Relaxed point defects in BiTb3O6 (Ia-3)

Each is one defect in a periodic cell, named by the atoms that it adds and removes. Nearby atoms may have rearranged, and its site needn't be the most stable one. Unless it was free, the lattice is the bulk crystal's, which may come from another functional.

Tb in place of one O atom (Bi8O47Tb25, charge +5), loosely relaxed in r2SCAN:
80
Lattice="0 0 -10.781 0 10.781 0 10.781 0 0" pbc="T T T"
Tb 2.715 5.094 -10.749
Tb 10.747 8.057 -10.459
O 6.637 4.023 -9.666
O 4.022 1.251 -9.555
O 4.117 8.947 -9.578
O 9.156 9.45 -9.574
O 9.735 1.583 -9.458
O 1.626 6.693 -9.542
O 6.598 7.13 -9.494
O 1.195 3.639 -9.341
O 9.528 6.396 -9.266
O 1.237 9.681 -9.265
O 6.727 1.116 -9.131
O 4.061 4.24 -9.077
Tb 5.197 10.319 -8.371
Tb 5.498 2.738 -8.248
Bi 8.491 2.682 -8.112
Tb 0.311 5.431 -8.05
Tb 5.649 5.757 -8.101
Tb 10.492 10.711 -8.076
Bi 8.24 8.018 -8.01
Bi 2.515 8.15 -8.049
Bi 2.484 2.747 -7.943
O 6.797 9.524 -7.068
O 1.288 1.168 -6.96
O 4.026 6.729 -7.019
O 9.495 4.27 -6.918
O 9.201 1.342 -6.579
O 6.224 3.771 -6.575
O 1.046 6.941 -6.642
O 9.729 9.235 -6.627
O 4.005 9.873 -6.587
O 1.577 4.083 -6.506
O 6.869 6.619 -6.459
Tb 5.382 8.171 -5.699
Tb 10.759 2.713 -5.625
Tb 2.688 5.792 -5.375
Tb 8.107 10.432 -5.391
Tb 2.583 0.239 -5.283
Tb 8.059 5.091 -5.316
Tb 10.742 8.049 -5.003
Tb 5.464 2.817 -4.725
O 7.003 1.264 -4.281
O 3.796 4.204 -4.259
O 9.146 6.653 -4.227
O 6.571 9.199 -4.155
O 1.594 9.444 -4.236
O 1.04 1.52 -4.098
O 9.663 3.833 -4.077
O 4.207 7.069 -4.13
O 4.06 1.196 -3.899
O 1.261 6.49 -3.783
O 9.493 9.639 -3.783
O 6.707 4.235 -3.657
Bi 2.537 2.784 -2.782
Tb 5.718 10.71 -2.78
Bi 8.233 2.628 -2.702
Tb 5.014 5.504 -2.723
Bi 8.091 8.083 -2.681
Tb 0.305 10.727 -2.656
Tb 10.434 5.407 -2.649
Bi 2.649 8.053 -2.647
O 6.656 6.522 -1.588
O 4.095 9.646 -1.619
O 9.567 1.102 -1.491
O 1.243 4.288 -1.464
O 6.592 1.511 -1.408
O 4.133 3.838 -1.416
O 9.58 6.956 -1.257
O 1.689 1.328 -1.168
O 1.126 9.19 -1.247
O 9.159 4.035 -1.084
O 3.793 6.631 -1.13
O 6.958 9.526 -1.149
Tb 5.4 8.058 -0.426
Tb 0.046 2.665 -0.347
Tb 5.305 2.614 -0.193
Tb 8.105 0.269 -0.009
Tb 8.041 5.675 -0.017
Tb 2.677 10.442 -0.039

Tb in place of one O atom (Bi8O47Tb25, charge -1, atomic moments summing to 1.3 μB), loosely relaxed in r2SCAN:
80
Lattice="0 0 -10.781 0 10.781 0 10.781 0 0" pbc="T T T"
Tb 8.09 0.285 -10.776
Tb 8.107 5.699 -10.774
Tb 2.705 5.097 -10.704
Tb 10.771 8.105 -10.438
O 6.753 4.044 -9.724
O 3.992 1.167 -9.577
O 1.124 4.037 -9.599
O 1.651 6.787 -9.567
O 9.151 9.444 -9.605
O 9.711 1.442 -9.549
O 6.556 7.052 -9.525
O 4.138 8.999 -9.541
O 6.627 0.933 -9.301
O 9.535 6.554 -9.234
O 1.237 9.71 -9.234
O 4.17 4.103 -9.118
Bi 8.656 3.192 -8.539
Tb 5.122 10.417 -8.208
Tb 5.779 2.603 -8.09
Tb 0.298 5.358 -8.1
Tb 5.599 5.664 -8.1
Tb 10.44 0.026 -8.023
Bi 2.597 2.458 -7.99
Bi 8.19 8.056 -8.04
Bi 2.51 8.159 -8.016
O 3.999 6.639 -7.012
O 6.736 9.529 -7.012
O 1.298 0.947 -6.805
O 9.534 4.374 -6.766
O 9.664 9.167 -6.658
O 1.571 4.045 -6.562
O 6.21 4.04 -6.581
O 1.071 6.941 -6.638
O 6.899 6.67 -6.491
O 3.898 9.587 -6.502
O 9.35 1.253 -6.42
Tb 5.38 8.114 -5.672
Tb 0.02 2.665 -5.612
Tb 2.66 5.656 -5.405
Tb 8.075 10.532 -5.439
Tb 2.638 0.208 -5.284
Tb 8.018 5.061 -5.345
Tb 10.735 8.041 -5.029
Tb 5.389 2.733 -4.896
O 7.014 1.286 -4.194
O 3.82 4.153 -4.202
O 9.143 6.65 -4.232
O 1.548 9.422 -4.217
O 9.653 3.793 -4.054
O 4.185 7.028 -4.13
O 6.521 9.189 -4.107
O 4.157 1.095 -3.983
O 1.116 1.477 -4.029
O 1.259 6.475 -3.83
O 9.459 9.648 -3.813
O 6.646 4.244 -3.748
Bi 8.147 2.673 -2.683
Tb 10.467 5.368 -2.674
Tb 5.031 5.477 -2.728
Bi 2.637 8.048 -2.654
Bi 8.088 8.099 -2.697
Tb 5.695 10.769 -2.737
Bi 2.696 2.634 -2.598
Tb 0.263 10.772 -2.645
O 9.464 1.152 -1.594
O 6.678 6.534 -1.589
O 4.067 9.634 -1.631
O 1.314 4.305 -1.532
O 6.559 1.541 -1.356
O 4.222 4.025 -1.302
O 9.648 6.984 -1.278
O 1.121 9.2 -1.264
O 9.185 4.135 -1.167
O 6.958 9.501 -1.166
O 1.46 1.279 -1.058
O 3.797 6.716 -1.137
Tb 5.389 8.082 -0.393
Tb 0.007 2.798 -0.247
Tb 5.192 2.59 -0.097
Tb 2.663 10.501 -0.021

Tb in place of one O atom (Bi8O47Tb25, charge +2, atomic moments summing to 0.6 μB), loosely relaxed in r2SCAN:
80
Lattice="0 0 -10.781 0 10.781 0 10.781 0 0" pbc="T T T"
Tb 8.072 0.325 -10.768
Tb 2.706 5.074 -10.731
Tb 0.01 8.065 -10.441
O 3.991 1.266 -9.652
O 6.889 4.176 -9.716
O 1.648 6.712 -9.578
O 4.198 9.061 -9.572
O 9.143 9.47 -9.613
O 9.516 1.63 -9.495
O 1.089 3.909 -9.516
O 6.627 7.145 -9.528
O 4.198 4.322 -9.19
O 9.556 6.468 -9.237
O 1.242 9.618 -9.21
O 6.54 1.317 -9.008
Bi 2.055 2.089 -8.472
Tb 5.761 5.679 -8.151
Tb 5.172 10.397 -8.214
Bi 8.21 2.749 -8.101
Tb 10.42 10.769 -8.114
Tb 4.876 2.685 -7.991
Tb 0.352 5.368 -8.016
Bi 8.252 8.022 -8.034
Bi 2.579 8.089 -8.05
O 4.094 6.606 -7.01
O 6.774 9.531 -7.039
O 9.453 4.311 -6.914
O 1.143 0.926 -6.733
O 6.228 3.782 -6.665
O 1.124 6.993 -6.655
O 9.119 1.337 -6.601
O 9.707 9.224 -6.648
O 6.94 6.63 -6.477
O 3.931 9.65 -6.529
O 1.471 4.108 -6.439
Tb -0.001 2.701 -5.663
Tb 5.39 8.092 -5.685
Tb 2.683 5.676 -5.42
Tb 8.113 10.449 -5.41
Tb 2.668 0.284 -5.292
Tb 8.087 5.094 -5.326
Tb 0.018 8.09 -5.032
Tb 5.473 2.75 -4.768
O 9.19 6.679 -4.252
O 7.047 1.258 -4.218
O 3.836 4.161 -4.221
O 1.62 9.486 -4.213
O 9.662 3.819 -4.078
O 4.232 7.03 -4.106
O 6.573 9.187 -4.132
O 1.107 1.589 -4.037
O 4.144 1.167 -3.827
O 1.291 6.502 -3.817
O 9.52 9.663 -3.813
O 6.723 4.236 -3.694
Bi 2.617 2.728 -2.708
Bi 8.238 2.659 -2.694
Tb 10.485 5.396 -2.683
Tb 5.037 5.467 -2.703
Bi 2.68 8.049 -2.672
Bi 8.131 8.105 -2.694
Tb 5.749 10.732 -2.73
Tb 0.335 10.756 -2.661
O 1.286 4.243 -1.556
O 6.694 6.55 -1.616
O 4.107 9.64 -1.625
O 9.528 1.068 -1.5
O 6.603 1.542 -1.328
O 4.223 3.858 -1.332
O 9.678 6.981 -1.299
O 1.637 1.295 -1.167
O 1.14 9.201 -1.249
O 9.206 4.08 -1.125
O 3.812 6.653 -1.132
O 6.981 9.526 -1.145
Tb 5.406 8.082 -0.412
Tb 0.029 2.67 -0.302
Tb 5.501 2.787 -0.006
Tb 8.121 5.738 -0.034
Tb 2.671 10.435 -0.024

Tb in place of one O atom (Bi8O47Tb25, charge +4, atomic moments summing to 0.6 μB), loosely relaxed in r2SCAN:
80
Lattice="0 0 -10.781 0 10.781 0 10.781 0 0" pbc="T T T"
Tb 8.105 0.286 -10.775
Tb 2.691 5.081 -10.739
Tb 10.761 8.067 -10.462
O 6.678 4.067 -9.659
O 4.068 1.224 -9.605
O 1.628 6.718 -9.556
O 4.15 8.978 -9.558
O 9.166 9.459 -9.587
O 9.75 1.582 -9.467
O 1.089 3.815 -9.452
O 6.596 7.121 -9.506
O 9.517 6.428 -9.26
O 1.255 9.691 -9.249
O 6.746 1.161 -9.081
O 4.064 4.19 -9.055
Tb 5.161 10.364 -8.304
Tb 5.424 2.705 -8.165
Bi 2.367 2.621 -8.058
Bi 8.472 2.717 -8.146
Tb 0.303 5.439 -8.058
Tb 5.676 5.728 -8.11
Tb 10.481 10.711 -8.068
Bi 8.225 8.03 -8.024
Bi 2.538 8.136 -8.036
O 6.775 9.534 -7.053
O 4.037 6.679 -7.021
O 1.242 1.078 -6.867
O 9.505 4.285 -6.903
O 9.172 1.356 -6.594
O 6.305 3.808 -6.598
O 1.581 4.036 -6.563
O 1.071 6.947 -6.636
O 9.71 9.223 -6.629
O 3.955 9.756 -6.56
O 6.892 6.632 -6.478
Tb 5.377 8.14 -5.692
Tb 10.766 2.699 -5.633
Tb 2.685 5.745 -5.397
Tb 8.097 10.442 -5.4
Tb 2.621 0.259 -5.281
Tb 8.054 5.081 -5.329
Tb 10.759 8.061 -5.008
Tb 5.429 2.789 -4.775
O 6.991 1.265 -4.282
O 3.785 4.181 -4.233
O 9.151 6.666 -4.235
O 1.595 9.466 -4.226
O 1.065 1.551 -4.063
O 9.661 3.832 -4.084
O 4.205 7.031 -4.134
O 6.565 9.197 -4.149
O 4.088 1.181 -3.851
O 1.265 6.486 -3.803
O 9.495 9.654 -3.792
O 6.69 4.224 -3.684
Tb 5.73 10.72 -2.761
Bi 8.214 2.635 -2.721
Bi 2.572 2.755 -2.746
Tb 10.435 5.413 -2.664
Tb 5.014 5.481 -2.716
Bi 2.653 8.048 -2.656
Bi 8.103 8.089 -2.682
Tb 0.311 10.738 -2.65
O 6.659 6.529 -1.596
O 4.101 9.633 -1.624
O 9.546 1.1 -1.502
O 1.258 4.288 -1.519
O 6.603 1.521 -1.385
O 4.155 3.852 -1.367
O 9.601 6.97 -1.266
O 1.139 9.19 -1.251
O 1.664 1.32 -1.134
O 9.149 4.053 -1.111
O 3.791 6.639 -1.127
O 6.968 9.528 -1.135
Tb 0.031 2.696 -0.362
Tb 5.4 8.067 -0.417
Tb 5.36 2.656 -0.136
Tb 8.046 5.688 -0.019
Tb 2.698 10.447 -0.034

Tb in place of one O atom (Bi8O47Tb25, charge -2, atomic moments summing to 0.7 μB), loosely relaxed in r2SCAN:
80
Lattice="0 0 -10.781 0 10.781 0 10.781 0 0" pbc="T T T"
Tb 8.137 5.704 -10.767
Tb 8.045 0.263 -10.719
Tb 2.751 5.045 -10.663
Tb 2.649 10.504 -10.737
Tb -0.001 8.038 -10.428
O 4.122 1.364 -10.211
O 1.09 4.059 -9.697
O 9.652 1.351 -9.575
O 6.889 4.152 -9.612
O 4.16 9.024 -9.559
O 9.095 9.371 -9.609
O 1.722 6.759 -9.523
O 6.619 7.132 -9.523
O 4.302 4.332 -9.261
O 1.131 9.548 -9.251
O 6.595 1.01 -9.222
O 9.571 6.491 -9.236
Bi 8.613 3.109 -8.382
Bi 2.636 1.732 -8.248
Tb 5.137 10.387 -8.212
Tb 10.48 0.016 -8.051
Tb 5.571 2.664 -8.082
Tb 0.346 5.276 -8.069
Tb 5.599 5.729 -8.111
Bi 8.238 8.016 -8.014
Bi 2.499 8.168 -8.002
O 4.003 6.676 -6.981
O 6.771 9.518 -7.01
O 9.44 4.468 -6.754
O 1.058 7.016 -6.666
O 1.175 0.898 -6.618
O 9.682 9.224 -6.644
O 9.277 1.325 -6.534
O 6.006 4.088 -6.536
O 6.911 6.674 -6.459
O 1.412 4.202 -6.384
O 4.008 9.579 -6.377
Tb 0.031 2.7 -5.648
Tb 5.414 8.1 -5.621
Tb 8.095 10.558 -5.476
Tb 2.628 5.69 -5.412
Tb 2.706 0.196 -5.282
Tb 7.963 5.083 -5.325
Tb 10.736 8.076 -5.028
Tb 5.373 2.757 -4.816
O 6.985 1.271 -4.236
O 3.715 4.149 -4.17
O 9.109 6.682 -4.229
O 1.563 9.463 -4.2
O 9.641 3.816 -4.079
O 4.203 7.046 -4.08
O 6.589 9.185 -4.083
O 1.121 1.618 -3.972
O 4.152 1.114 -3.872
O 1.221 6.516 -3.828
O 9.478 9.684 -3.824
O 6.635 4.21 -3.682
Bi 8.219 2.603 -2.71
Tb 10.447 5.356 -2.707
Tb 5.012 5.481 -2.721
Bi 8.117 8.123 -2.684
Tb 5.729 10.742 -2.724
Tb 0.294 0.001 -2.641
Bi 2.606 2.682 -2.614
Bi 2.64 8.066 -2.628
O 1.292 4.21 -1.671
O 4.065 9.621 -1.651
O 9.468 1.078 -1.563
O 6.684 6.526 -1.595
O 6.622 1.536 -1.397
O 4.202 3.949 -1.376
O 9.667 6.932 -1.287
O 1.093 9.197 -1.263
O 9.158 4.071 -1.155
O 6.928 9.499 -1.153
O 1.505 1.274 -1.096
O 3.796 6.688 -1.135
Tb 5.384 8.071 -0.392
Tb 10.769 2.727 -0.188
Tb 5.474 2.833 -0.131

Bi in place of one O atom (Bi9O47Tb24, charge +1), loosely relaxed in r2SCAN:
80
Lattice="0 0 -10.781 0 10.781 0 10.781 0 0" pbc="T T T"
Tb 5.39 2.687 -10.451
Tb 10.773 8.107 -10.483
O 6.97 4.121 -9.673
O 0.974 4.02 -9.595
O 1.6 6.78 -9.579
O 4.139 8.958 -9.572
O 9.21 9.48 -9.624
O 3.935 1.118 -9.54
O 9.65 1.645 -9.464
O 6.545 7.044 -9.468
O 6.795 0.903 -9.36
O 3.995 4.437 -9.354
O 9.519 6.515 -9.284
O 1.251 9.688 -9.239
Tb 5.271 10.361 -8.368
Bi 2.359 2.716 -8.277
Bi 8.127 2.589 -8.15
Tb 0.242 5.443 -8.072
Tb 5.639 5.431 -8.136
Tb 10.454 10.754 -8.08
Bi 8.163 7.996 -8.029
Bi 2.586 8.123 -8.043
Bi 5.074 2.348 -7.326
O 9.409 4.223 -7.005
O 4.06 6.598 -7.014
O 6.79 9.522 -7.013
O 1.307 1.114 -6.948
O 9.198 1.283 -6.559
O 1.552 4.068 -6.637
O 1.085 6.935 -6.628
O 9.709 9.22 -6.642
O 3.962 9.683 -6.597
O 6.95 6.642 -6.533
O 6.25 3.952 -6.33
Tb 10.759 2.689 -5.72
Tb 5.396 8.095 -5.738
Tb 2.701 0.328 -5.366
Tb 8.057 5.058 -5.358
Tb 2.7 5.696 -5.417
Tb 8.091 10.454 -5.39
Tb 0.008 8.092 -5.043
Tb 5.478 2.791 -4.523
O 9.198 6.669 -4.298
O 1.611 9.535 -4.32
O 7.085 1.268 -4.154
O 4.244 6.989 -4.154
O 1.122 1.59 -4.113
O 9.673 3.832 -4.137
O 3.744 4.167 -4.137
O 6.528 9.203 -4.145
O 4.139 1.103 -3.82
O 1.309 6.538 -3.802
O 9.504 9.649 -3.774
O 6.752 4.344 -3.596
Tb 0.359 0.007 -2.705
Tb 10.453 5.409 -2.729
Bi 2.715 8.12 -2.746
Bi 8.095 8.06 -2.736
Tb 5.757 10.743 -2.684
Bi 2.655 2.712 -2.629
Bi 8.181 2.686 -2.625
Tb 5.012 5.459 -2.647
O 1.268 4.226 -1.652
O 9.582 1.156 -1.585
O 6.654 6.541 -1.566
O 4.136 9.65 -1.581
O 6.551 1.615 -1.317
O 4.238 3.796 -1.293
O 9.643 7.009 -1.333
O 1.158 9.194 -1.316
O 3.763 6.718 -1.201
O 7 9.468 -1.168
O 1.605 1.296 -1.067
O 9.222 4.141 -1.135
Tb 5.402 8.047 -0.393
Tb 10.777 2.734 -0.344
Tb 8.161 0.245 -0.084
Tb 2.63 5.174 -0.043
Tb 8.081 5.725 -0.016
Tb 2.695 10.428 -0.004

Bi in place of one O atom (Bi9O47Tb24, charge +3), loosely relaxed in r2SCAN:
80
Lattice="0 0 -10.781 0 10.781 0 10.781 0 0" pbc="T T T"
Tb 2.717 5.058 -10.741
Tb 5.522 2.638 -10.575
Tb 0.027 8.073 -10.475
O 6.94 4.135 -9.658
O 1.023 3.994 -9.563
O 4.157 8.991 -9.573
O 9.208 9.456 -9.643
O 3.957 1.209 -9.501
O 1.688 6.749 -9.537
O 6.588 7.112 -9.512
O 6.822 0.951 -9.395
O 9.675 1.688 -9.44
O 9.551 6.491 -9.29
O 1.246 9.705 -9.237
O 4.163 4.047 -8.974
Tb 5.31 10.382 -8.403
Bi 2.037 2.485 -8.241
Bi 8.14 2.603 -8.143
Tb 5.743 5.599 -8.111
Tb 10.398 10.717 -8.087
Tb 0.253 5.434 -8.049
Bi 8.211 8.02 -8.044
Bi 2.576 8.155 -8.043
Bi 4.815 2.494 -7.566
O 4.069 6.645 -7.056
O 9.39 4.223 -6.986
O 6.821 9.545 -7.039
O 1.175 1.007 -6.82
O 9.153 1.285 -6.565
O 1.515 3.975 -6.649
O 1.11 6.922 -6.634
O 9.713 9.195 -6.638
O 4.045 9.863 -6.59
O 6.146 3.957 -6.503
O 6.943 6.669 -6.516
Tb 10.698 2.677 -5.656
Tb 5.383 8.153 -5.737
Tb 8.064 5.094 -5.355
Tb 2.713 5.7 -5.428
Tb 8.113 10.433 -5.379
Tb 2.643 0.289 -5.303
Tb 0.021 8.073 -5.032
Tb 5.47 2.851 -4.645
O 7.028 1.294 -4.268
O 9.208 6.658 -4.299
O 4.228 7.001 -4.161
O 6.541 9.206 -4.161
O 1.627 9.495 -4.246
O 9.653 3.854 -4.117
O 3.744 4.168 -4.13
O 1.128 1.622 -4.039
O 4.135 1.176 -3.9
O 1.316 6.503 -3.829
O 9.523 9.644 -3.768
O 6.708 4.315 -3.652
Tb 5.736 10.752 -2.755
Bi 8.188 2.678 -2.686
Tb 10.476 5.42 -2.713
Bi 2.694 8.067 -2.696
Bi 8.096 8.064 -2.734
Tb 0.353 10.772 -2.666
Bi 2.658 2.709 -2.629
Tb 5.002 5.469 -2.64
O 9.581 1.175 -1.587
O 1.33 4.293 -1.565
O 6.655 6.545 -1.587
O 4.116 9.663 -1.618
O 6.581 1.576 -1.389
O 9.655 7.01 -1.329
O 1.174 9.205 -1.275
O 4.262 3.835 -1.187
O 9.2 4.129 -1.171
O 6.991 9.49 -1.213
O 1.608 1.317 -1.053
O 3.772 6.661 -1.118
Tb 10.761 2.75 -0.36
Tb 5.404 8.076 -0.42
Tb 8.176 0.225 -0.121
Tb 8.092 5.735 -0.034
Tb 2.691 10.442 -0.011

Bi in place of one O atom (Bi9O47Tb24, charge +5), loosely relaxed in r2SCAN:
80
Lattice="0 0 -10.781 0 10.781 0 10.781 0 0" pbc="T T T"
Tb 2.668 10.433 -10.772
Tb 5.353 2.82 -10.508
Tb 10.72 8.132 -10.438
O 4.049 8.856 -9.698
O 6.89 4.193 -9.63
O 3.843 1.306 -9.453
O 9.563 1.623 -9.479
O 1.625 6.766 -9.548
O 1.166 3.749 -9.401
O 6.552 7.242 -9.389
O 8.958 9.402 -9.38
O 9.573 6.467 -9.307
O 1.16 9.729 -9.254
O 4.042 4.325 -9.18
O 6.506 0.765 -9.063
Tb 6.023 9.31 -8.831
Tb 10.43 0.089 -8.06
Tb 0.292 5.451 -8.068
Tb 5.683 5.474 -8.058
Bi 2.555 8.185 -8.098
Bi 8.139 2.796 -8.011
Bi 2.533 2.97 -8.003
Bi 8.566 7.875 -7.716
Bi 4.963 1.091 -7.641
O 1.319 1.261 -7.004
O 9.405 4.283 -7.002
O 4.046 6.735 -7.042
O 4.341 9.947 -7.027
O 7.016 9.359 -6.927
O 6.378 3.716 -6.68
O 1.01 6.976 -6.657
O 9.159 1.382 -6.506
O 1.51 4.184 -6.512
O 9.827 9.341 -6.55
O 6.826 6.58 -6.384
Tb 10.731 2.742 -5.653
Tb 5.441 8.115 -5.666
Tb 2.682 5.816 -5.394
Tb 2.51 0.302 -5.324
Tb 8.04 5.074 -5.304
Tb 8.149 10.491 -5.287
Tb 10.769 8.062 -4.97
Tb 5.471 2.82 -4.87
O 3.769 4.16 -4.283
O 1.594 9.488 -4.28
O 7.017 1.33 -4.175
O 9.115 6.692 -4.21
O 4.13 1.11 -4.098
O 1.113 1.553 -4.124
O 9.622 3.826 -4.066
O 4.215 7.051 -4.124
O 6.525 9.273 -4.083
O 1.259 6.506 -3.798
O 6.657 4.244 -3.73
O 9.501 9.634 -3.716
Tb 5.698 0.036 -2.696
Bi 2.633 2.732 -2.666
Tb 4.981 5.403 -2.745
Tb 10.432 5.4 -2.658
Bi 2.618 8.082 -2.694
Bi 8.093 8.091 -2.665
Tb 0.32 0.005 -2.64
Bi 8.112 2.716 -2.613
O 4.064 9.652 -1.663
O 1.277 4.209 -1.57
O 6.619 6.475 -1.605
O 9.519 1.132 -1.536
O 4.196 3.802 -1.278
O 3.684 6.593 -1.256
O 9.623 7.034 -1.297
O 6.547 1.607 -1.178
O 1.116 9.225 -1.249
O 1.627 1.316 -1.115
O 9.213 4.138 -1.067
O 6.874 9.529 -0.987
Tb 5.263 7.978 -0.617
Tb 10.756 2.678 -0.307
Tb 8.092 0.346 -0.013
Tb 2.665 5.11 -0.009
Tb 8.066 5.756 -0.008

Bi in place of one O atom (Bi9O47Tb24, charge -1), loosely relaxed in r2SCAN:
80
Lattice="0 0 -10.781 0 10.781 0 10.781 0 0" pbc="T T T"
Tb 8.115 5.699 -10.722
Tb 5.382 2.767 -10.4
Tb 10.77 8.062 -10.428
O 3.886 1.124 -9.981
O 4.379 4.76 -9.626
O 1.602 6.713 -9.585
O 9.178 9.469 -9.647
O 9.578 1.622 -9.464
O 1.141 3.878 -9.536
O 7.101 4.085 -9.54
O 6.595 7.013 -9.451
O 4.207 9.078 -9.537
O 6.694 1.005 -9.293
O 9.536 6.504 -9.176
O 1.241 9.621 -9.199
Bi 2.071 1.957 -8.723
Tb 5.136 10.647 -8.269
Tb 10.35 10.731 -8.077
Bi 7.99 2.636 -7.983
Tb 0.346 5.336 -8.019
Tb 5.719 5.39 -8.047
Bi 8.106 8.026 -8.043
Bi 2.643 8.084 -8.043
Bi 4.245 2.728 -7.259
O 9.431 4.196 -7.022
O 4.113 6.593 -6.974
O 6.699 9.631 -7.013
O 1.159 0.976 -6.858
O 1.142 6.97 -6.651
O 9.656 9.17 -6.616
O 9.17 1.22 -6.489
O 6.997 6.703 -6.461
O 3.865 9.642 -6.548
O 6.642 3.822 -6.414
O 1.374 4.161 -6.391
Tb 10.754 2.671 -5.679
Tb 5.377 8.122 -5.731
Tb 8.135 5.074 -5.353
Tb 2.732 5.592 -5.437
Tb 8.088 10.413 -5.361
Tb 2.674 0.355 -5.344
Tb 0.033 8.069 -5.046
Tb 5.535 2.805 -4.691
O 1.586 9.524 -4.302
O 7.078 1.254 -4.152
O 9.245 6.687 -4.215
O 1.109 1.56 -4.082
O 9.667 3.826 -4.087
O 3.818 4.161 -4.075
O 4.298 6.983 -4.12
O 6.521 9.192 -4.098
O 4.187 1.123 -3.836
O 1.332 6.484 -3.809
O 9.486 9.602 -3.755
O 6.75 4.346 -3.641
Bi 2.736 8.051 -2.785
Tb 10.483 5.383 -2.69
Bi 8.097 8.05 -2.681
Tb 0.332 10.753 -2.702
Tb 5.756 10.764 -2.653
Bi 2.699 2.696 -2.631
Bi 8.155 2.687 -2.612
Tb 5.042 5.432 -2.628
O 9.53 1.132 -1.581
O 1.278 4.182 -1.621
O 4.146 9.58 -1.627
O 6.679 6.501 -1.504
O 6.564 1.64 -1.277
O 4.234 3.752 -1.317
O 9.643 6.962 -1.271
O 1.104 9.109 -1.33
O 3.755 6.719 -1.211
O 1.559 1.211 -1.15
O 9.234 4.109 -1.098
O 6.981 9.474 -1.119
Tb 10.768 2.656 -0.329
Tb 5.411 8.024 -0.325
Tb 2.668 10.303 -0.104
Tb 8.097 0.312 -0.008
Tb 2.688 5.145 -0.011

Bi in place of one O atom (Bi9O47Tb24, charge -3), loosely relaxed in r2SCAN:
80
Lattice="0 0 -10.781 0 10.781 0 10.781 0 0" pbc="T T T"
Tb 2.658 5.16 -10.764
Tb 8.147 5.692 -10.729
Tb 5.403 2.833 -10.46
O 4.123 1.106 -10.393
Tb 10.766 8.063 -10.442
O 0.892 4.199 -9.726
O 4.421 4.863 -9.672
O 9.138 9.476 -9.684
O 1.684 6.818 -9.558
O 7.142 4.124 -9.514
O 6.615 7.031 -9.477
O 4.213 9.052 -9.545
O 9.553 1.619 -9.448
O 6.713 1.039 -9.275
O 9.529 6.56 -9.179
O 1.096 9.546 -9.213
Bi 2.3 1.469 -8.669
Tb 5.096 10.696 -8.311
Tb 5.72 5.438 -8.056
Bi 8.081 8.068 -8.071
Tb 10.305 10.741 -8.075
Bi 7.945 2.642 -7.965
Tb 0.324 5.354 -8.031
Bi 2.601 8.18 -8.029
Bi 4.266 2.844 -7.325
O 9.425 4.206 -7.023
O 4.114 6.643 -6.987
O 6.691 9.662 -7.022
O 1.062 0.912 -6.781
O 1.153 7.027 -6.648
O 9.625 9.179 -6.608
O 9.128 1.244 -6.47
O 7.023 6.734 -6.476
O 6.639 3.903 -6.412
O 1.362 4.232 -6.37
O 3.954 9.662 -6.441
Tb 0.006 2.687 -5.728
Tb 5.39 8.142 -5.724
Tb 2.741 5.616 -5.451
Tb 2.702 0.362 -5.388
Tb 8.149 5.095 -5.357
Tb 8.062 10.432 -5.365
Tb 0.035 8.101 -5.048
Tb 5.558 2.793 -4.71
O 1.567 9.566 -4.323
O 9.239 6.722 -4.203
O 7.062 1.243 -4.149
O 1.142 1.62 -4.067
O 9.708 3.869 -4.132
O 3.82 4.147 -4.092
O 4.315 6.974 -4.134
O 6.529 9.197 -4.067
O 4.214 1.114 -3.859
O 1.33 6.508 -3.824
O 9.48 9.628 -3.75
O 6.769 4.345 -3.644
Bi 2.752 8.074 -2.807
Tb 0.349 0.007 -2.706
Tb 10.516 5.369 -2.707
Bi 8.112 8.073 -2.673
Tb 5.744 0.012 -2.626
Bi 2.728 2.662 -2.601
Bi 8.23 2.673 -2.626
Tb 5.048 5.43 -2.644
O 1.326 4.159 -1.701
O 4.151 9.549 -1.66
O 9.538 1.118 -1.57
O 6.686 6.498 -1.506
O 1.118 9.103 -1.362
O 6.634 1.709 -1.308
O 4.253 3.815 -1.331
O 9.654 6.935 -1.292
O 3.723 6.731 -1.247
O 1.54 1.184 -1.142
O 9.243 4.084 -1.121
O 6.954 9.498 -1.101
Tb 5.398 8.011 -0.333
Tb 0.06 2.672 -0.213
Tb 2.693 10.291 -0.096
Tb 8.092 0.343 -0.002
